Relaxed structures from a DFT study of these cases:
- interstitial O in RhAl (Pm-3m)
- a neutral Al vacancy in RhAl (Pm-3m)
- O trapped at a vacancy of Al in RhAl (Pm-3m)
- a neutral Rh vacancy in RhAl (Pm-3m)
- O trapped at a vacancy of Rh in RhAl (Pm-3m)
- O migration by the interstitial mechanism in RhAl (Pm-3m)

They can include metastable forms, forms that only their symmetry keeps from distorting, and reference structures, such as a clean host or a free molecule. Many lattices were held, and may come from another functional. Learned potentials proposed many of the starting structures, and made any amorphous part.

A supercell (54 Al, 1 O and 54 Rh atoms), relaxed in r2SCAN:
109
Lattice="8.9405 0 8.9405 0 8.9405 8.9405 0 -8.9405 8.9405" pbc="T T T"
Al 1.49 -1.491 4.469
Al 1.489 1.49 4.497
Rh 0 -2.976 5.959
Rh 2.979 -2.976 5.96
Rh 0.001 0 5.961
Rh 2.979 0 5.961
Rh 5.955 0.001 5.96
Rh 0.001 2.979 5.961
Rh 2.979 2.979 5.961
Rh 0 5.955 5.959
Al 4.464 -1.485 7.45
Al 1.49 -4.46 7.474
Al 1.49 -1.481 7.451
Al 1.49 1.49 7.451
Al 4.461 1.49 7.451
Al 1.49 4.46 7.45
O 1.472 -7.437 8.94
Rh 2.98 -2.924 8.941
Rh 0.013 0.013 8.941
Rh 2.968 0.012 8.941
Rh 5.903 -0.001 8.941
Rh 0.013 2.966 8.941
Rh 2.967 2.968 8.941
Rh 5.9 2.981 8.941
Rh 0 5.899 8.941
Rh 2.979 5.904 8.941
Al 1.491 -4.46 10.408
Al 4.495 -4.446 10.437
Al 1.49 -1.481 10.43
Al 4.464 -1.485 10.431
Al 7.424 -1.517 10.437
Al 1.49 1.49 10.43
Al 4.461 1.49 10.43
Al 7.44 1.49 10.407
Al 1.49 4.46 10.431
Al 4.463 4.465 10.432
Al 1.49 7.439 10.41
Al 1.489 -7.451 10.662
Rh 2.991 -5.948 11.929
Rh 0 -2.976 11.922
Rh 2.979 -2.976 11.922
Rh 5.96 -2.981 11.925
Rh 0 0 11.921
Rh 2.979 0 11.92
Rh 5.956 0.001 11.922
Rh 8.928 -0.012 11.929
Rh 0.001 2.979 11.921
Rh 2.979 2.979 11.921
Rh 5.955 2.979 11.922
Rh 8.927 2.993 11.928
Rh 0.001 5.956 11.923
Rh 2.979 5.956 11.922
Rh 5.959 5.961 11.925
Rh 2.991 8.929 11.93
Al 4.471 -7.45 13.409
Al 1.49 -4.47 13.408
Al 4.472 -4.468 13.417
Al 7.448 -4.468 13.405
Al 1.489 -1.491 13.413
Al 4.472 -1.492 13.405
Al 7.448 -1.492 13.417
Al 1.489 1.49 13.384
Al 4.471 1.49 13.413
Al 7.45 1.49 13.408
Al 1.49 4.471 13.414
Al 4.472 4.472 13.405
Al 7.448 4.472 13.416
Al 4.472 7.448 13.417
Rh 5.955 -5.961 14.9
Rh 8.927 -5.947 14.894
Rh 2.978 -2.984 14.899
Rh 5.959 -2.979 14.897
Rh 2.991 -0.011 14.892
Rh 5.964 0.001 14.899
Rh 2.991 2.992 14.893
Rh 5.964 2.979 14.899
Rh 5.96 5.959 14.897
Al 1.49 1.489 16.16
Al 7.44 -7.451 16.415
Al 4.463 -4.476 16.39
Al 7.422 -4.442 16.384
Al 1.49 -1.502 16.412
Al 4.493 -1.513 16.386
Al 7.456 -1.483 16.39
Al 4.481 1.49 16.412
Al 7.46 1.49 16.391
Al 4.495 4.495 16.385
Al 7.457 4.463 16.39
Al 7.424 7.424 16.385
Rh 8.779 -5.797 17.881
Rh 5.958 -2.978 17.881
Rh 8.939 -2.919 17.881
Rh 3.131 -0.15 17.881
Rh 6.017 0.001 17.881
Rh 6.021 2.98 17.881
Rh 3.142 3.129 17.881
Rh 5.961 5.959 17.881
Rh 8.79 8.776 17.881
Al 7.422 -4.442 19.378
Al 4.493 -1.513 19.376
Al 7.456 -1.483 19.372
Al 4.481 1.49 19.351
Al 7.46 1.49 19.372
Al 7.457 4.463 19.373
Rh 5.964 0.001 20.863
Rh 5.964 2.979 20.863
Al 7.448 -1.492 22.345
Al 7.449 1.49 22.354
Rh 8.927 -0.012 23.834

A supercell (53 Al, 1 O and 54 Rh atoms), relaxed in r2SCAN:
108
Lattice="8.9405 0 8.9405 0 8.9405 8.9405 0 -8.9405 8.9405" pbc="T T T"
Rh 1.646 1.669 4.29
Al 1.491 -1.45 4.471
Rh 0.006 0.011 5.95
Rh 0.007 -5.961 5.967
Rh 0.011 -2.977 5.958
Rh 3.006 -0.023 5.981
Rh 3.007 3.02 6.097
Al 1.489 -4.469 7.449
Al 1.501 -1.484 7.443
Al 1.493 1.489 7.406
Al 4.475 1.491 7.448
Al 4.467 -1.494 7.454
Al 1.485 4.478 7.455
Rh 0.002 -5.963 8.933
Rh 0 -2.974 8.935
Rh 5.946 -2.99 8.95
Rh 0.011 0.004 8.938
Rh 5.954 -0.001 8.943
Rh 0.006 2.979 8.948
Rh 0.004 5.962 8.938
Rh 2.975 -2.993 8.953
Rh 2.982 -0.004 8.953
Rh 2.987 2.981 8.988
Al 1.489 -1.489 10.432
Al 4.465 -1.503 10.447
Al 7.441 -1.497 10.433
Al 1.503 1.492 10.434
Al 4.467 1.49 10.439
Al 7.444 1.483 10.43
Al 1.5 4.465 10.438
Al 4.471 4.468 10.435
Al 1.485 7.444 10.425
Al 4.361 -4.569 10.533
Al 1.508 -4.508 10.471
Al 1.538 -7.387 10.581
O 4.135 -5.969 11.923
Rh 0.001 -2.972 11.922
Rh 5.943 -3.006 11.922
Rh 2.95 -2.941 11.924
Rh 0.008 -0.006 11.922
Rh 2.979 0.023 11.926
Rh 5.947 0.001 11.922
Rh 8.911 -0.032 11.892
Rh 0.067 2.974 11.927
Rh 2.987 2.975 11.927
Rh 5.924 2.982 11.918
Rh 8.814 3.031 11.871
Rh 2.987 5.915 11.919
Rh 0.006 5.95 11.921
Rh 3.004 8.805 11.884
Al 4.247 -7.346 13.306
Al 1.541 -4.62 13.344
Al 4.388 -4.544 13.339
Al 7.477 -4.45 13.431
Al 1.49 -1.496 13.413
Al 4.466 -1.5 13.4
Al 7.448 -1.488 13.404
Al 1.501 1.491 13.41
Al 4.471 1.493 13.406
Al 7.496 1.494 13.404
Al 1.503 4.468 13.408
Al 4.468 4.465 13.409
Al 7.443 4.476 13.416
Al 4.476 7.452 13.408
Rh 5.957 -8.93 14.892
Rh 5.956 -5.962 14.875
Rh 0.004 -2.974 14.894
Rh 2.974 -2.982 14.89
Rh 5.954 -2.982 14.891
Rh 0.008 0 14.9
Rh 2.983 -0.001 14.902
Rh 5.953 0.007 14.895
Rh 2.98 2.975 14.878
Rh 5.948 2.978 14.902
Rh 8.91 3.01 14.928
Rh 2.982 5.948 14.906
Rh 5.954 5.959 14.902
Al 7.446 -7.45 16.386
Al 4.486 -4.463 16.396
Al 7.448 -4.473 16.382
Al 1.496 -1.489 16.388
Al 4.466 -1.485 16.384
Al 7.457 -1.471 16.37
Al 1.49 1.486 16.395
Al 4.466 1.498 16.398
Al 7.449 1.495 16.386
Al 4.466 4.457 16.402
Al 7.441 4.471 16.396
Al 7.442 7.452 16.388
Rh 2.95 2.975 17.84
Rh 5.966 -5.963 17.879
Rh 2.982 -2.975 17.876
Rh 5.962 -2.971 17.873
Rh 0.004 0.007 17.873
Rh 2.974 0.012 17.882
Rh 5.954 0.011 17.883
Rh 5.943 2.978 17.905
Al 7.433 -4.45 19.353
Al 4.486 -1.496 19.366
Al 7.447 -1.481 19.376
Al 7.478 1.468 19.354
Al 4.386 1.56 19.449
Al 7.473 4.488 19.355
Rh 5.965 -2.977 20.863
Rh 5.956 0.03 20.863
Rh 6.243 2.978 20.864
Al 7.445 -1.486 22.35
Al 7.472 1.467 22.373

A supercell (54 Al, 1 O and 53 Rh atoms), relaxed in r2SCAN:
108
Lattice="8.9405 0 8.9405 0 8.9405 8.9405 0 -8.9405 8.9405" pbc="T T T"
O 0.001 0.002 1.141
Rh 0 -2.958 2.962
Rh 2.958 0 2.962
Rh 0 2.959 2.963
Rh 0 0 3.266
Al 1.51 -1.509 4.493
Al 1.51 1.51 4.493
Rh 0 -5.962 5.961
Rh 0 -2.987 5.966
Rh 0 0 6.034
Rh 2.988 0 5.966
Rh 5.963 0 5.962
Rh 0 2.988 5.966
Rh 0 5.963 5.962
Al 1.494 -4.468 7.451
Al 1.489 -1.488 7.462
Al 4.468 -1.494 7.451
Al 1.489 1.489 7.462
Al 4.468 1.494 7.451
Al 1.494 4.469 7.451
Rh 0 -5.899 8.916
Rh 2.982 -2.982 8.944
Rh 0 -2.95 8.947
Rh 2.951 0.001 8.947
Rh 5.901 0 8.916
Rh 0 2.951 8.947
Rh 2.982 2.982 8.944
Rh 0 5.901 8.916
Rh 0 0.001 8.955
Al 1.399 -7.541 10.326
Al 7.542 -1.399 10.326
Al 7.541 1.4 10.326
Al 1.4 7.541 10.326
Al 1.482 -4.477 10.43
Al 4.47 -4.47 10.425
Al 1.488 -1.487 10.434
Al 4.478 -1.481 10.43
Al 1.488 1.488 10.434
Al 4.478 1.482 10.43
Al 1.482 4.478 10.43
Al 4.471 4.471 10.425
Rh 2.971 -5.969 11.907
Rh 0 -2.979 11.926
Rh 2.981 -2.98 11.916
Rh 5.969 -2.971 11.908
Rh 0 0 11.907
Rh 2.979 0 11.926
Rh 5.983 0 11.903
Rh 0 2.979 11.926
Rh 2.981 2.981 11.916
Rh 5.969 2.972 11.908
Rh 2.972 5.97 11.907
Al 4.467 -7.453 13.403
Al 1.488 -4.473 13.403
Al 4.47 -4.47 13.399
Al 7.453 -4.467 13.403
Al 1.49 -1.489 13.412
Al 4.474 -1.487 13.403
Al 7.431 -1.509 13.434
Al 1.49 1.49 13.412
Al 4.474 1.488 13.403
Al 7.431 1.51 13.434
Al 1.488 4.474 13.403
Al 4.47 4.471 13.399
Al 7.453 4.468 13.403
Al 4.467 7.453 13.403
Rh 2.984 -5.957 14.904
Rh 5.964 -5.963 14.899
Rh 2.977 -2.977 14.899
Rh 5.957 -2.983 14.904
Rh 0 0.001 14.871
Rh 2.978 0 14.902
Rh 5.953 0 14.906
Rh 2.977 2.977 14.899
Rh 5.957 2.984 14.904
Rh 2.984 5.957 14.904
Rh 5.963 5.964 14.899
Al 7.5 -7.499 16.429
Al 4.471 -4.47 16.4
Al 7.446 -4.468 16.391
Al 4.473 -1.494 16.391
Al 7.452 -1.488 16.402
Al 1.441 -1.44 16.429
Al 1.441 1.441 16.429
Al 4.472 1.495 16.391
Al 7.452 1.489 16.402
Al 4.47 4.47 16.4
Al 7.446 4.469 16.391
Al 7.5 7.5 16.429
Rh 5.97 -5.97 17.877
Rh 2.971 -2.97 17.877
Rh 5.959 -2.981 17.885
Rh 3.041 0 17.857
Rh 5.99 0 17.887
Rh 2.97 2.97 17.877
Rh 5.959 2.982 17.885
Rh 5.97 5.97 17.878
Al 7.459 -4.477 19.371
Al 4.463 -1.481 19.37
Al 7.453 -1.487 19.374
Al 4.463 1.482 19.37
Al 7.453 1.488 19.374
Al 7.459 4.478 19.37
Rh 5.96 -2.98 20.856
Rh 5.962 0 20.867
Rh 5.96 2.981 20.856
Al 7.451 -1.489 22.352
Al 7.451 1.49 22.352
